Relaxed point defects in Fe5CoScZrHf (P-3m1)

Each is one defect in a periodic cell, named by the atoms that it adds and removes. Nearby atoms may have rearranged, and its site needn't be the most stable one. Unless it was free, the lattice is the bulk crystal's, which may come from another functional.

One Sc vacancy (Co8Fe40Hf8Sc7Zr8, net moment 83.5 μB), relaxed in r2SCAN:
71
Lattice="-9.9808 0 0 4.9904 -8.6436 0 14.9712 -8.6436 12.1381" pbc="T T T"
Fe -7.482 -4.32 0.005
Fe -2.499 -4.32 0.005
Fe -4.99 -0.004 0.005
Zr 0 -5.762 0.509
Zr -4.99 -5.769 0.553
Zr -7.491 -1.438 0.553
Zr -2.49 -1.438 0.553
Fe 4.99 -10.08 2.038
Fe 3.747 -7.925 2.038
Fe 6.234 -7.925 2.038
Fe 0 -10.083 2.084
Fe -1.248 -7.923 2.059
Fe 1.248 -7.923 2.059
Fe -2.495 -5.763 2.059
Fe 2.495 -5.763 2.059
Fe -3.742 -3.602 2.084
Fe -1.247 -3.602 2.059
Fe 1.247 -3.602 2.059
Fe 3.742 -3.602 2.084
Hf 0 -5.762 3.565
Hf 2.694 -9.969 3.658
Hf 7.287 -9.969 3.658
Hf 4.99 -5.992 3.658
Co 4.99 -11.541 4.072
Co 9.981 -11.525 4.071
Co 2.481 -7.195 4.072
Co 7.5 -7.195 4.072
Sc 0 -8.663 4.555
Sc -2.512 -4.312 4.555
Sc 2.512 -4.312 4.555
Fe 1.25 -10.803 6.062
Fe 3.743 -10.83 6.079
Fe 6.238 -10.83 6.079
Fe 8.731 -10.803 6.062
Fe 2.473 -8.631 6.079
Fe 7.507 -8.631 6.079
Fe -1.24 -6.478 6.066
Fe 1.24 -6.478 6.066
Fe 3.721 -6.47 6.079
Fe 6.26 -6.47 6.079
Fe 0 -4.331 6.066
Fe 4.99 -4.324 6.062
Sc 4.99 -8.644 7.319
Sc 7.488 -12.964 7.562
Sc 12.474 -12.964 7.562
Sc 9.981 -8.646 7.562
Co 2.495 -10.084 8.062
Co 7.486 -10.084 8.062
Co 0 -5.762 8.071
Co 4.99 -5.762 8.062
Hf 4.99 -11.499 8.54
Hf 2.518 -7.216 8.54
Hf 7.463 -7.216 8.54
Hf 9.981 -11.525 8.571
Fe 6.242 -13.684 10.073
Fe 8.734 -13.686 10.082
Fe 11.227 -13.686 10.082
Fe 13.72 -13.684 10.073
Fe 7.486 -11.524 10.082
Fe 12.475 -11.524 10.082
Fe 3.748 -9.361 10.053
Fe 6.233 -9.361 10.053
Fe 8.733 -9.365 10.082
Fe 11.229 -9.365 10.082
Fe 4.99 -7.209 10.053
Fe 9.981 -7.207 10.073
Zr 12.472 -15.849 11.605
Zr 17.47 -15.849 11.605
Zr 9.981 -11.525 11.636
Zr 14.971 -11.52 11.605
Fe 4.99 -8.644 12.12

One Hf vacancy (Co8Fe40Hf7Sc8Zr8, net moment 83.3 μB), relaxed in r2SCAN:
71
Lattice="-9.9808 0 0 4.9904 -8.6436 0 14.9712 -8.6436 12.1381" pbc="T T T"
Fe 4.99 -8.648 0.012
Fe -2.491 -4.32 0.012
Fe 2.491 -4.32 0.012
Zr 0 -5.758 0.515
Zr -7.489 -1.443 0.515
Zr -2.491 -1.443 0.515
Zr -4.99 -5.762 0.8
Fe 0 -10.07 2.047
Fe -1.236 -7.93 2.047
Fe 1.236 -7.93 2.047
Fe 3.71 -7.945 2.049
Fe 6.27 -7.945 2.049
Fe -2.46 -5.779 2.049
Fe 2.46 -5.779 2.049
Fe -3.74 -3.562 2.049
Fe 3.74 -3.562 2.049
Fe 4.99 -10.077 2.07
Fe -1.254 -3.605 2.07
Fe 1.254 -3.605 2.07
Hf 2.516 -10.096 3.593
Hf 7.465 -10.096 3.593
Hf 0 -5.738 3.593
Co 0 -11.473 4.063
Co 4.99 -11.525 4.068
Co -2.45 -7.229 4.063
Co 2.45 -7.229 4.063
Sc 4.99 -8.389 4.484
Sc -2.716 -4.449 4.484
Sc 2.716 -4.449 4.484
Sc 0 -8.644 4.576
Fe 3.744 -10.805 6.043
Fe 6.237 -10.805 6.043
Fe 0 -4.32 6.043
Fe 9.981 -12.96 6.118
Fe 8.732 -10.805 6.069
Fe 11.229 -10.805 6.069
Fe 2.496 -8.644 6.069
Fe 7.485 -8.644 6.069
Fe 1.248 -6.482 6.069
Fe 3.738 -6.485 6.118
Fe 6.243 -6.485 6.118
Fe 8.733 -6.482 6.069
Sc 7.487 -12.966 7.54
Sc 12.475 -12.966 7.54
Sc 4.99 -8.642 7.54
Sc 9.981 -8.644 7.576
Co 9.981 -14.406 8.097
Co 2.501 -10.088 8.068
Co 7.479 -10.088 8.068
Co 0 -5.755 8.068
Hf 4.99 -11.525 8.542
Hf 9.981 -11.526 8.572
Hf 2.496 -7.202 8.572
Hf 7.484 -7.202 8.572
Fe 9.981 -15.842 10.11
Fe 6.242 -13.684 10.079
Fe 8.737 -13.688 10.11
Fe 11.224 -13.688 10.11
Fe 13.719 -13.684 10.079
Fe 7.486 -11.529 10.079
Fe 12.476 -11.529 10.079
Fe 3.747 -9.361 10.079
Fe 6.234 -9.361 10.079
Fe 8.733 -9.364 10.083
Fe 11.229 -9.364 10.083
Fe 9.981 -7.202 10.083
Zr 12.449 -15.831 11.634
Zr 17.493 -15.831 11.634
Zr 9.981 -11.556 11.634
Zr 14.971 -11.525 11.608
Fe 9.981 -8.644 12.129

One Zr vacancy (Co8Fe40Hf8Sc8Zr7, net moment 83.1 μB), relaxed in r2SCAN:
71
Lattice="-9.9808 0 0 4.9904 -8.6436 0 14.9712 -8.6436 12.1381" pbc="T T T"
Fe -2.47 -4.307 0.003
Fe 2.47 -4.307 0.003
Fe 0 -0.029 0.003
Zr 0 -5.788 0.498
Zr -7.463 -1.428 0.498
Zr -2.517 -1.428 0.498
Fe 0 -10.084 2.051
Fe 4.99 -10.087 2.051
Fe -1.247 -7.923 2.051
Fe 1.247 -7.923 2.051
Fe 3.743 -7.945 2.055
Fe 6.238 -7.945 2.055
Fe -2.477 -5.751 2.055
Fe 2.477 -5.751 2.055
Fe -3.724 -3.591 2.055
Fe -1.245 -3.6 2.051
Fe 1.245 -3.6 2.051
Fe 3.724 -3.591 2.055
Hf 4.99 -5.762 3.33
Hf 2.491 -10.082 3.574
Hf 7.489 -10.082 3.574
Hf 0 -5.767 3.574
Co 0 -11.513 4.051
Co 4.99 -11.525 4.061
Co -2.485 -7.209 4.051
Co 2.485 -7.209 4.051
Sc 4.99 -8.618 4.548
Sc -2.517 -4.335 4.548
Sc 2.517 -4.335 4.548
Sc 0 -8.644 4.581
Fe 3.746 -6.481 6.03
Fe 6.235 -6.481 6.03
Fe 4.99 -4.326 6.03
Fe 3.74 -10.803 6.059
Fe 6.241 -10.803 6.059
Fe 8.735 -10.806 6.068
Fe 11.226 -10.806 6.068
Fe 2.495 -8.641 6.068
Fe 7.485 -8.641 6.068
Fe 1.25 -6.484 6.068
Fe 8.731 -6.484 6.068
Fe 0 -4.325 6.059
Sc 7.489 -12.967 7.55
Sc 12.473 -12.967 7.55
Sc 4.99 -8.64 7.55
Sc 9.981 -8.644 7.585
Co 4.99 -5.762 8.037
Co 2.494 -10.083 8.076
Co 7.487 -10.083 8.076
Co 0 -5.764 8.076
Hf 4.99 -11.525 8.546
Hf 9.981 -11.531 8.586
Hf 2.5 -7.2 8.586
Hf 7.481 -7.2 8.586
Fe 8.731 -13.684 10.04
Fe 11.231 -13.684 10.04
Fe 4.99 -7.206 10.04
Fe 6.241 -13.683 10.078
Fe 13.721 -13.683 10.078
Fe 7.485 -11.528 10.078
Fe 12.477 -11.528 10.078
Fe 3.746 -9.363 10.078
Fe 6.234 -9.363 10.078
Fe 8.735 -9.363 10.107
Fe 11.226 -9.363 10.107
Fe 9.981 -7.206 10.107
Zr 14.971 -11.525 11.607
Zr 12.25 -15.716 11.706
Zr 17.692 -15.716 11.706
Zr 9.981 -11.786 11.706
Fe 9.981 -8.644 12.136

One Fe vacancy (Co8Fe39Hf8Sc8Zr8, net moment 80.6 μB), relaxed in r2SCAN:
71
Lattice="-9.9808 0 0 4.9904 -8.6436 0 14.9712 -8.6436 12.1381" pbc="T T T"
Fe -2.495 -4.321 0.001
Fe 2.495 -4.322 -0.001
Fe -9.979 0 0
Fe -4.993 0 0
Zr -4.991 -5.761 0.526
Zr 0 -5.761 0.526
Zr -7.486 -1.441 0.517
Zr -2.495 -1.441 0.524
Fe -0.001 -10.083 2.059
Fe 4.991 -10.083 2.059
Fe -1.247 -7.926 2.064
Fe 1.246 -7.925 2.058
Fe 3.745 -7.925 2.058
Fe 6.238 -7.926 2.064
Fe -2.495 -5.76 2.051
Fe 2.495 -5.76 2.062
Fe -3.742 -3.605 2.067
Fe -1.248 -3.605 2.067
Fe 1.249 -3.602 2.064
Fe 3.742 -3.602 2.064
Hf 2.495 -10.087 3.581
Hf 7.486 -10.091 3.553
Hf 0.006 -5.769 3.585
Hf 4.984 -5.769 3.585
Co 4.997 -11.519 4.076
Co 9.975 -11.519 4.076
Co 2.495 -7.205 4.07
Co 7.486 -7.207 4.072
Sc 0.003 -8.648 4.56
Sc 4.987 -8.648 4.56
Sc -2.495 -4.328 4.575
Sc 2.495 -4.311 4.58
Fe 6.262 -6.491 6.041
Fe 8.709 -6.491 6.041
Fe 3.753 -10.796 6.068
Fe 6.262 -10.796 6.097
Fe 8.709 -10.796 6.097
Fe 11.218 -10.796 6.068
Fe 2.495 -8.644 6.069
Fe 1.238 -6.491 6.07
Fe 3.753 -6.491 6.07
Fe 0 -4.322 6.069
Fe 4.99 -4.322 6.069
Sc 7.486 -12.959 7.563
Sc 12.476 -12.976 7.558
Sc 4.987 -8.639 7.578
Sc 9.984 -8.639 7.578
Co 2.495 -10.083 8.068
Co 7.486 -10.081 8.066
Co -0.006 -5.768 8.062
Co 4.997 -5.768 8.062
Hf 4.984 -11.518 8.553
Hf 9.987 -11.518 8.553
Hf 2.495 -7.2 8.557
Hf 7.486 -7.196 8.585
Fe 6.239 -13.682 10.071
Fe 8.733 -13.682 10.071
Fe 11.229 -13.686 10.074
Fe 13.723 -13.686 10.074
Fe 7.486 -11.527 10.087
Fe 12.476 -11.527 10.076
Fe 3.745 -9.362 10.08
Fe 6.238 -9.361 10.074
Fe 8.733 -9.361 10.074
Fe 11.227 -9.362 10.08
Fe 4.991 -7.204 10.079
Fe 9.98 -7.204 10.079
Zr 12.476 -15.846 11.621
Zr 17.466 -15.846 11.614
Zr 9.981 -11.526 11.612
Zr 14.971 -11.526 11.612

One Co vacancy (Co7Fe40Hf8Sc8Zr8, net moment 81.2 μB), relaxed in r2SCAN:
71
Lattice="-9.9808 0 0 4.9904 -8.6436 0 14.9712 -8.6436 12.1381" pbc="T T T"
Fe -2.491 -4.319 0.002
Fe 2.491 -4.319 0.002
Fe 0 -0.005 0.002
Zr -4.99 -5.762 0.505
Zr 0 -5.765 0.523
Zr -7.483 -1.439 0.523
Zr -2.498 -1.439 0.523
Fe 0 -10.086 2.055
Fe 4.99 -10.08 2.062
Fe -1.249 -7.922 2.055
Fe 1.249 -7.922 2.055
Fe 3.747 -7.919 2.059
Fe 6.234 -7.919 2.059
Fe -2.501 -5.761 2.059
Fe 2.501 -5.761 2.059
Fe -3.744 -3.607 2.059
Fe -1.252 -3.604 2.062
Fe 1.252 -3.604 2.062
Fe 3.744 -3.607 2.059
Hf 2.5 -10.087 3.584
Hf 7.481 -10.087 3.584
Hf 0 -5.757 3.584
Hf 4.99 -5.762 3.599
Co 4.99 -11.525 4.066
Co 9.981 -11.522 4.068
Co 2.493 -7.204 4.068
Co 7.488 -7.204 4.068
Sc 0 -8.644 4.564
Sc 4.99 -8.639 4.588
Sc -2.499 -4.324 4.588
Sc 2.499 -4.324 4.588
Fe 4.99 -12.966 6.076
Fe 9.981 -12.987 6.112
Fe 3.742 -10.804 6.076
Fe 6.238 -10.804 6.076
Fe 8.732 -10.813 6.065
Fe 11.229 -10.813 6.065
Fe 2.503 -8.64 6.065
Fe 7.478 -8.64 6.065
Fe 1.255 -6.478 6.065
Fe 3.761 -6.472 6.112
Fe 6.22 -6.472 6.112
Fe 8.726 -6.478 6.065
Sc 9.981 -8.644 7.541
Sc 7.462 -12.952 7.582
Sc 12.5 -12.952 7.582
Sc 4.99 -8.671 7.582
Co 2.496 -10.085 8.071
Co 7.485 -10.085 8.071
Co 0 -5.761 8.071
Hf 9.981 -11.472 8.549
Hf 2.45 -7.229 8.549
Hf 7.531 -7.229 8.549
Hf 4.99 -11.525 8.57
Fe 8.746 -13.693 10.038
Fe 11.215 -13.693 10.038
Fe 4.99 -7.188 10.038
Fe 6.245 -13.686 10.081
Fe 13.717 -13.686 10.081
Fe 7.49 -11.531 10.081
Fe 12.472 -11.531 10.081
Fe 3.746 -9.358 10.081
Fe 6.235 -9.358 10.081
Fe 8.733 -9.364 10.073
Fe 11.229 -9.364 10.073
Fe 9.981 -7.203 10.073
Zr 12.474 -15.845 11.602
Zr 17.468 -15.845 11.602
Zr 9.981 -11.527 11.602
Zr 14.971 -11.525 11.619
Fe 9.981 -8.644 12.136
